Relaxed structures from a DFT study of interstitial H near the interface of pseudomorphic Al0.25Ga0.75N on GaN(0001)

They can include metastable forms and reference structures, such as a clean host or a free molecule. Learned potentials proposed many of the starting structures, and made any amorphous part.

A periodic cell (Al40Ga280HN320, net moment 1 μB), relaxed in HSE06:
641
Lattice="12.7344 11.0283 0 -12.7344 11.0283 0 0 0 25.7721" pbc="T T T"
N -0.001 1.84 0.712
N -4.779 4.594 0.713
N -1.591 4.594 0.713
N 1.589 4.594 0.712
N 4.776 4.594 0.712
N -6.369 7.352 0.668
N -3.185 7.355 0.713
N -0.001 7.353 0.669
N 3.182 7.355 0.713
N 6.366 7.353 0.668
N -11.142 10.108 0.712
N -7.962 10.108 0.713
N -4.775 10.108 0.712
N -1.595 10.109 0.712
N 1.592 10.109 0.712
N 4.772 10.109 0.712
N 7.959 10.108 0.712
N 11.139 10.108 0.713
N -9.552 12.866 0.668
N -6.368 12.869 0.713
N -3.185 12.866 0.668
N -0.001 12.869 0.712
N 3.182 12.867 0.668
N 6.366 12.869 0.712
N 9.549 12.866 0.669
N -4.778 15.623 0.713
N -1.591 15.622 0.712
N 1.589 15.622 0.712
N 4.776 15.622 0.712
N -3.185 18.383 0.712
N -0.001 18.38 0.668
N 3.182 18.382 0.713
Ga -3.185 3.671 1.336
Ga -0.001 3.676 1.349
Ga 3.182 3.671 1.336
Ga -4.782 6.436 1.336
Ga -1.589 6.436 1.336
Ga 1.586 6.436 1.336
Ga 4.779 6.436 1.336
Ga -9.552 9.19 1.349
Ga -6.368 9.185 1.336
Ga -3.185 9.191 1.349
Ga -0.001 9.185 1.336
Ga 3.182 9.191 1.349
Ga 6.366 9.185 1.336
Ga 9.549 9.19 1.349
Ga -11.139 11.95 1.336
Ga -7.965 11.95 1.336
Ga -4.772 11.95 1.336
Ga -1.598 11.95 1.336
Ga 1.595 11.95 1.336
Ga 4.769 11.95 1.336
Ga 7.962 11.95 1.336
Ga 11.136 11.95 1.336
Ga -6.368 14.705 1.349
Ga -3.185 14.699 1.336
Ga -0.001 14.704 1.349
Ga 3.182 14.699 1.336
Ga 6.366 14.704 1.349
Ga -4.781 17.464 1.336
Ga -1.588 17.464 1.336
Ga 1.586 17.464 1.336
Ga 4.779 17.464 1.336
Ga -0.001 20.213 1.336
N -3.185 3.674 3.293
N -0.001 3.676 3.301
N 3.182 3.674 3.293
N -4.779 6.434 3.293
N -1.591 6.435 3.293
N 1.589 6.435 3.293
N 4.776 6.435 3.293
N -9.552 9.19 3.301
N -6.368 9.188 3.293
N -3.185 9.191 3.301
N -0.001 9.189 3.293
N 3.182 9.191 3.301
N 6.366 9.188 3.293
N 9.549 9.19 3.301
N -11.142 11.948 3.293
N -7.962 11.948 3.293
N -4.775 11.948 3.293
N -1.595 11.949 3.293
N 1.592 11.949 3.293
N 4.772 11.949 3.293
N 7.959 11.949 3.293
N 11.139 11.949 3.293
N -6.368 14.705 3.301
N -3.185 14.702 3.293
N -0.001 14.705 3.301
N 3.182 14.702 3.293
N 6.366 14.705 3.301
N -4.778 17.463 3.293
N -1.591 17.463 3.293
N 1.589 17.462 3.293
N 4.776 17.463 3.293
N -0.001 20.216 3.293
Ga -0.001 1.837 3.93
Ga -4.776 4.596 3.93
Ga -1.594 4.596 3.93
Ga 1.591 4.596 3.93
Ga 4.773 4.596 3.93
Ga -6.368 7.352 3.934
Ga -3.185 7.351 3.93
Ga -0.001 7.353 3.933
Ga 3.182 7.352 3.93
Ga 6.366 7.353 3.933
Ga -11.145 10.11 3.93
Ga -7.959 10.11 3.93
Ga -4.777 10.11 3.93
Ga -1.592 10.11 3.93
Ga 1.59 10.11 3.93
Ga 4.775 10.11 3.93
Ga 7.957 10.11 3.93
Ga 11.142 10.11 3.93
Ga -9.552 12.866 3.933
Ga -6.368 12.865 3.93
Ga -3.185 12.866 3.933
Ga -0.001 12.866 3.93
Ga 3.182 12.867 3.933
Ga 6.366 12.866 3.93
Ga 9.549 12.867 3.933
Ga -4.776 15.624 3.93
Ga -1.594 15.624 3.93
Ga 1.592 15.624 3.93
Ga 4.773 15.624 3.93
Ga -3.185 18.38 3.93
Ga -0.001 18.38 3.933
Ga 3.182 18.379 3.93
N -0.001 1.838 5.886
N -4.776 4.596 5.887
N -1.593 4.596 5.886
N 1.591 4.596 5.886
N 4.774 4.596 5.886
N -6.368 7.352 5.889
N -3.185 7.352 5.887
N -0.001 7.353 5.888
N 3.183 7.352 5.887
N 6.366 7.353 5.888
N -11.144 10.109 5.886
N -7.96 10.109 5.887
N -4.777 10.11 5.887
N -1.593 10.11 5.887
N 1.59 10.11 5.887
N 4.775 10.11 5.887
N 7.957 10.11 5.887
N 11.142 10.109 5.887
N -9.552 12.866 5.888
N -6.368 12.866 5.887
N -3.185 12.867 5.889
N -0.001 12.866 5.887
N 3.182 12.867 5.889
N 6.366 12.866 5.887
N 9.549 12.866 5.888
N -4.776 15.624 5.887
N -1.593 15.624 5.887
N 1.591 15.624 5.887
N 4.774 15.624 5.887
N -3.185 18.38 5.887
N -0.001 18.38 5.889
N 3.183 18.38 5.887
Ga -3.185 3.677 6.523
Ga -0.001 3.676 6.522
Ga 3.183 3.677 6.522
Ga -4.776 6.433 6.523
Ga -1.594 6.433 6.523
Ga 1.591 6.433 6.522
Ga 4.774 6.433 6.522
Ga -9.552 9.19 6.523
Ga -6.368 9.191 6.523
Ga -3.185 9.19 6.523
Ga -0.001 9.191 6.523
Ga 3.182 9.191 6.523
Ga 6.366 9.191 6.523
Ga 9.55 9.19 6.523
Ga -11.144 11.947 6.522
Ga -7.96 11.947 6.522
Ga -4.777 11.947 6.523
Ga -1.593 11.947 6.523
Ga 1.59 11.947 6.523
Ga 4.775 11.947 6.523
Ga 7.957 11.947 6.523
Ga 11.142 11.947 6.523
Ga -6.368 14.705 6.522
Ga -3.185 14.705 6.523
Ga -0.001 14.705 6.523
Ga 3.182 14.705 6.524
Ga 6.366 14.705 6.523
Ga -4.776 17.461 6.523
Ga -1.593 17.461 6.523
Ga 1.591 17.461 6.523
Ga 4.774 17.461 6.523
Ga -0.001 20.219 6.523
N -3.185 3.677 8.478
N -0.001 3.676 8.48
N 3.183 3.677 8.478
N -4.776 6.433 8.479
N -1.593 6.433 8.478
N 1.591 6.434 8.478
N 4.774 6.433 8.478
N -9.552 9.19 8.48
N -6.368 9.19 8.479
N -3.185 9.19 8.481
N -0.001 9.191 8.478
N 3.183 9.191 8.48
N 6.366 9.191 8.479
N 9.549 9.19 8.481
N -11.144 11.947 8.478
N -7.959 11.947 8.478
N -4.776 11.947 8.479
N -1.593 11.947 8.479
N 1.59 11.948 8.479
N 4.774 11.948 8.479
N 7.957 11.947 8.479
N 11.141 11.947 8.478
N -6.368 14.705 8.48
N -3.185 14.705 8.479
N -0.001 14.705 8.482
N 3.183 14.705 8.479
N 6.366 14.705 8.481
N -4.776 17.461 8.479
N -1.593 17.461 8.479
N 1.591 17.461 8.479
N 4.774 17.461 8.479
N -0.001 20.218 8.478
Ga -0.001 1.837 9.114
Ga -4.775 4.596 9.116
Ga -1.594 4.596 9.114
Ga 1.592 4.596 9.114
Ga 4.774 4.596 9.114
Ga -6.368 7.352 9.114
Ga -3.185 7.351 9.116
Ga -0.002 7.353 9.112
Ga 3.183 7.352 9.114
Ga 6.366 7.352 9.113
Ga -11.145 10.11 9.114
Ga -7.959 10.109 9.115
Ga -4.777 10.11 9.116
Ga -1.592 10.11 9.116
Ga 1.59 10.11 9.116
Ga 4.775 10.11 9.116
Ga 7.957 10.11 9.116
Ga 11.142 10.109 9.114
Ga -9.552 12.866 9.111
Ga -6.368 12.865 9.114
Ga -3.185 12.866 9.113
Ga -0.001 12.865 9.116
Ga 3.182 12.867 9.114
Ga 6.366 12.865 9.116
Ga 9.549 12.867 9.112
Ga -4.775 15.624 9.116
Ga -1.594 15.624 9.116
Ga 1.592 15.624 9.116
Ga 4.773 15.624 9.116
Ga -3.185 18.379 9.116
Ga -0.001 18.38 9.113
Ga 3.183 18.379 9.116
N -0.002 1.835 11.07
N -4.774 4.596 11.073
N -1.596 4.597 11.071
N 1.593 4.598 11.07
N 4.773 4.597 11.071
N -3.184 7.349 11.073
N -6.368 7.352 11.068
N -0.002 7.353 11.066
N 3.184 7.351 11.071
N 6.366 7.352 11.067
N -11.146 10.11 11.071
N -7.957 10.109 11.071
N -4.779 10.11 11.073
N -1.591 10.111 11.073
N 1.588 10.111 11.073
N 4.777 10.111 11.073
N 7.955 10.111 11.073
N 11.143 10.109 11.071
N -9.551 12.866 11.065
N -6.367 12.864 11.071
N -3.185 12.867 11.068
N -0.001 12.864 11.073
N 3.182 12.867 11.068
N 6.366 12.864 11.073
N 9.548 12.867 11.066
N -4.774 15.625 11.073
N -1.595 15.625 11.073
N 1.593 15.625 11.073
N 4.772 15.625 11.073
N -3.185 18.377 11.073
N -0.001 18.38 11.068
N 3.183 18.378 11.073
Ga -3.184 3.674 11.711
Ga -0.002 3.676 11.695
Ga 3.183 3.674 11.706
Ga -4.778 6.434 11.711
Ga -1.59 6.434 11.711
Ga 1.589 6.437 11.706
Ga 4.776 6.434 11.71
Ga -9.552 9.19 11.699
Ga -6.368 9.188 11.711
Ga -3.185 9.19 11.7
Ga -0.001 9.188 11.71
Ga 3.183 9.191 11.699
Ga 6.366 9.188 11.711
Ga 9.549 9.19 11.699
Ga -11.142 11.948 11.706
Ga -7.96 11.947 11.707
Ga -4.774 11.948 11.71
Ga -1.595 11.949 11.711
Ga 1.593 11.949 11.711
Ga 4.772 11.949 11.711
Ga 7.96 11.949 11.71
Ga 11.137 11.947 11.706
Ga -6.369 14.704 11.699
Ga -3.185 14.702 11.711
Ga -0.001 14.705 11.7
Ga 3.183 14.702 11.711
Ga 6.367 14.705 11.7
Ga -4.779 17.462 11.711
Ga -1.591 17.463 11.711
Ga 1.589 17.463 11.711
Ga 4.777 17.463 11.711
Ga -0.001 20.216 11.711
N -0.001 3.676 13.642
N -9.552 9.19 13.648
N -3.184 9.19 13.648
N 3.183 9.192 13.647
N 9.548 9.189 13.647
N -6.369 14.704 13.648
N -0.001 14.705 13.648
N 6.367 14.705 13.648
N -3.183 3.641 13.672
N 3.183 3.642 13.666
N -4.806 6.45 13.672
N -1.562 6.45 13.672
N 1.561 6.457 13.664
N 4.804 6.451 13.671
N -6.368 9.155 13.671
N -0.002 9.157 13.671
N 6.366 9.155 13.672
N -11.113 11.964 13.666
N -7.986 11.962 13.665
N -4.746 11.964 13.671
N -1.623 11.965 13.672
N 1.621 11.965 13.672
N 4.744 11.965 13.671
N 7.987 11.964 13.671
N 11.106 11.961 13.665
N -3.185 14.67 13.672
N 3.183 14.67 13.672
N -4.807 17.478 13.672
N -1.563 17.479 13.672
N 1.561 17.479 13.672
N 4.805 17.479 13.672
N -0.001 20.184 13.671
Ga -0.005 1.837 14.274
Ga -4.777 4.594 14.289
Ga -1.588 4.592 14.291
Ga 1.589 4.599 14.274
Ga 4.775 4.594 14.288
Al -6.367 7.351 14.275
Ga -3.183 7.353 14.289
Al -0.001 7.354 14.273
Ga 3.183 7.356 14.287
Al 6.365 7.352 14.274
Ga -11.142 10.109 14.288
Ga -7.961 10.108 14.287
Ga -4.774 10.108 14.288
Ga -1.595 10.109 14.288
Ga 1.592 10.109 14.288
Ga 4.773 10.109 14.288
Ga 7.959 10.108 14.288
Ga 11.138 10.107 14.287
Al -9.548 12.864 14.263
Ga -6.368 12.867 14.287
Al -3.185 12.867 14.274
Ga -0.001 12.869 14.288
Al 3.182 12.867 14.274
Ga 6.366 12.869 14.288
Al 9.548 12.865 14.273
Ga -4.779 15.622 14.288
Ga -1.592 15.623 14.288
Ga 1.589 15.623 14.288
Ga 4.777 15.623 14.288
Ga -3.186 18.381 14.288
Al -0.001 18.38 14.274
Ga 3.183 18.382 14.289
N -0.023 1.858 16.223
N -4.804 4.577 16.246
N -1.555 4.573 16.248
N 1.562 4.604 16.223
N 4.804 4.578 16.245
N -6.367 7.351 16.17
N -3.183 7.386 16.246
N -0.003 7.358 16.169
N 3.185 7.393 16.244
N 6.365 7.352 16.17
N -11.114 10.092 16.245
N -7.988 10.088 16.245
N -4.745 10.091 16.245
N -1.624 10.094 16.245
N 1.621 10.093 16.245
N 4.745 10.094 16.245
N 7.987 10.091 16.245
N 11.108 10.086 16.244
N -9.535 12.856 16.152
N -6.365 12.901 16.244
N -3.184 12.867 16.169
N -0.001 12.902 16.245
N 3.182 12.867 16.17
N 6.365 12.902 16.245
N 9.545 12.865 16.169
N -4.808 15.605 16.245
N -1.563 15.606 16.245
N 1.56 15.606 16.245
N 4.805 15.606 16.245
N -3.186 18.413 16.245
N -0.001 18.38 16.17
N 3.183 18.415 16.245
Ga -3.18 3.667 16.848
Al 0.016 3.666 16.844
Ga 3.177 3.665 16.841
Ga -4.782 6.436 16.849
Ga -1.583 6.434 16.848
Ga 1.584 6.448 16.844
Ga 4.781 6.438 16.848
Al -9.552 9.19 16.844
Ga -6.367 9.18 16.848
Al -3.184 9.189 16.844
Ga -0.002 9.185 16.848
Al 3.183 9.194 16.844
Ga 6.365 9.182 16.848
Al 9.547 9.187 16.844
Ga -7.962 11.948 16.845
Ga 11.126 11.945 16.845
Ga -11.137 11.957 16.841
Ga -4.767 11.951 16.848
Ga -1.6 11.953 16.848
Ga 1.598 11.953 16.848
Ga 4.766 11.953 16.848
Ga 7.962 11.951 16.848
Al -6.369 14.704 16.844
Ga -3.185 14.696 16.848
Al -0.001 14.705 16.844
Ga 3.183 14.697 16.848
Al 6.367 14.705 16.844
Ga -4.785 17.465 16.848
Ga -1.586 17.465 16.848
Ga 1.583 17.466 16.848
Ga 4.782 17.465 16.848
Ga -0.002 20.21 16.848
H 1.564 2.773 17.74
N -9.551 9.185 18.737
N -3.186 9.193 18.737
N 3.183 9.192 18.737
N 9.549 9.19 18.737
N -6.364 14.706 18.737
N -0.001 14.704 18.737
N 6.364 14.704 18.737
N -3.189 3.639 18.807
N 3.198 3.65 18.823
N -0.016 3.685 18.756
N -4.809 6.452 18.806
N -1.563 6.456 18.807
N 1.558 6.455 18.805
N 4.809 6.457 18.806
N -6.369 9.153 18.806
N -0.002 9.155 18.806
N 6.366 9.155 18.805
N -11.113 11.947 18.823
N -7.992 11.966 18.805
N -4.744 11.967 18.806
N -1.625 11.967 18.806
N 1.623 11.967 18.806
N 4.741 11.967 18.806
N 7.989 11.966 18.806
N 11.106 11.964 18.805
N -3.183 14.666 18.805
N 3.182 14.667 18.805
N -4.809 17.481 18.806
N -1.562 17.478 18.805
N 1.558 17.479 18.806
N 4.808 17.479 18.805
N -0.004 20.176 18.806
Ga -0.009 1.84 19.42
Ga -4.787 4.592 19.41
Ga -1.603 4.601 19.418
Ga 1.585 4.601 19.42
Ga 4.795 4.601 19.417
Al -6.369 7.352 19.409
Ga -3.187 7.364 19.41
Al -0.002 7.354 19.409
Ga 3.183 7.362 19.41
Al 6.368 7.356 19.409
Ga -11.138 10.088 19.417
Ga -7.967 10.105 19.41
Ga -4.771 10.106 19.41
Ga -1.6 10.107 19.41
Ga 1.597 10.106 19.41
Ga 4.768 10.107 19.41
Ga 7.965 10.106 19.41
Ga 11.134 10.103 19.41
Al -9.549 12.864 19.415
Ga -6.368 12.875 19.41
Al -3.185 12.866 19.409
Ga -0.001 12.874 19.41
Al 3.182 12.867 19.409
Ga 6.365 12.874 19.41
Al 9.548 12.866 19.409
Ga -4.78 15.62 19.41
Ga -1.586 15.618 19.41
Ga 1.584 15.619 19.41
Ga 4.78 15.619 19.41
Ga -3.185 18.388 19.41
Al -0.003 18.377 19.409
Ga 3.184 18.385 19.41
N -6.369 7.352 21.299
N -0.002 7.353 21.299
N 6.366 7.354 21.299
N -9.552 12.866 21.303
N -3.185 12.866 21.299
N 3.182 12.866 21.299
N 9.549 12.867 21.299
N -0.002 18.379 21.299
N -0.003 1.875 21.374
N -4.81 4.577 21.369
N -1.565 4.579 21.374
N 1.558 4.579 21.374
N 4.81 4.58 21.374
N -3.186 7.391 21.369
N 3.183 7.39 21.369
N -11.112 10.086 21.374
N -7.993 10.09 21.369
N -4.745 10.091 21.368
N -1.626 10.091 21.368
N 1.623 10.091 21.368
N 4.742 10.091 21.368
N 7.99 10.091 21.368
N 11.109 10.09 21.369
N -6.369 12.904 21.368
N -0.001 12.904 21.368
N 6.366 12.904 21.368
N -4.808 15.605 21.369
N -1.56 15.604 21.368
N 1.558 15.604 21.368
N 4.806 15.604 21.368
N -3.185 18.418 21.368
N 3.183 18.416 21.369
Ga -3.188 3.667 21.975
Al -0.003 3.678 21.975
Ga 3.184 3.669 21.973
Ga -4.785 6.438 21.972
Ga -1.587 6.441 21.975
Ga 1.583 6.441 21.975
Ga 4.782 6.44 21.974
Al -9.551 9.188 21.975
Ga -6.369 9.182 21.971
Al -3.186 9.191 21.973
Ga -0.002 9.183 21.972
Al 3.182 9.191 21.973
Ga 6.366 9.183 21.972
Al 9.549 9.19 21.973
Ga -11.136 11.949 21.973
Ga -7.967 11.951 21.973
Ga -4.769 11.952 21.971
Ga -1.601 11.952 21.971
Ga 1.598 11.952 21.971
Ga 4.766 11.952 21.971
Ga 7.965 11.952 21.972
Ga 11.131 11.95 21.975
Al -6.366 14.705 21.975
Ga -3.184 14.696 21.972
Al -0.001 14.704 21.973
Ga 3.182 14.696 21.972
Al 6.365 14.704 21.973
Ga -4.784 17.466 21.972
Ga -1.586 17.465 21.972
Ga 1.583 17.465 21.972
Ga 4.782 17.465 21.972
Ga -0.003 20.207 21.974
N -3.186 3.636 23.931
N 3.183 3.637 23.929
N -0.002 3.677 23.868
N -4.811 6.453 23.929
N -1.559 6.454 23.931
N 1.556 6.454 23.93
N 4.809 6.454 23.93
N -9.551 9.19 23.868
N -6.368 9.151 23.928
N -3.185 9.191 23.866
N -0.001 9.151 23.929
N 3.182 9.191 23.866
N 6.366 9.151 23.929
N 9.549 9.19 23.866
N -11.11 11.967 23.929
N -7.994 11.967 23.93
N -4.742 11.967 23.928
N -1.627 11.967 23.928
N 1.625 11.967 23.928
N 4.74 11.967 23.928
N 7.992 11.967 23.929
N 11.106 11.967 23.931
N -6.368 14.704 23.868
N -3.185 14.665 23.929
N -0.001 14.704 23.866
N 3.182 14.665 23.928
N 6.366 14.704 23.866
N -4.811 17.482 23.929
N -1.559 17.481 23.929
N 1.556 17.481 23.929
N 4.808 17.481 23.929
N -0.002 20.178 23.93
Ga -0.001 1.843 24.531
Ga -4.782 4.593 24.532
Ga -1.589 4.593 24.532
Ga 1.586 4.593 24.531
Ga 4.779 4.593 24.531
Al -6.369 7.352 24.54
Ga -3.186 7.358 24.532
Al -0.002 7.353 24.541
Ga 3.183 7.358 24.532
Al 6.366 7.353 24.541
Ga -11.14 10.106 24.531
Ga -7.964 10.107 24.532
Ga -4.772 10.107 24.531
Ga -1.598 10.107 24.531
Ga 1.595 10.107 24.531
Ga 4.77 10.107 24.531
Ga 7.962 10.107 24.531
Ga 11.136 10.106 24.532
Al -9.552 12.866 24.54
Ga -6.368 12.871 24.532
Al -3.185 12.866 24.54
Ga -0.001 12.872 24.531
Al 3.182 12.867 24.54
Ga 6.366 12.872 24.531
Al 9.549 12.866 24.542
Ga -4.78 15.621 24.532
Ga -1.589 15.621 24.531
Ga 1.586 15.621 24.531
Ga 4.778 15.621 24.531
Ga -3.185 18.386 24.531
Al -0.002 18.38 24.541
Ga 3.182 18.385 24.532
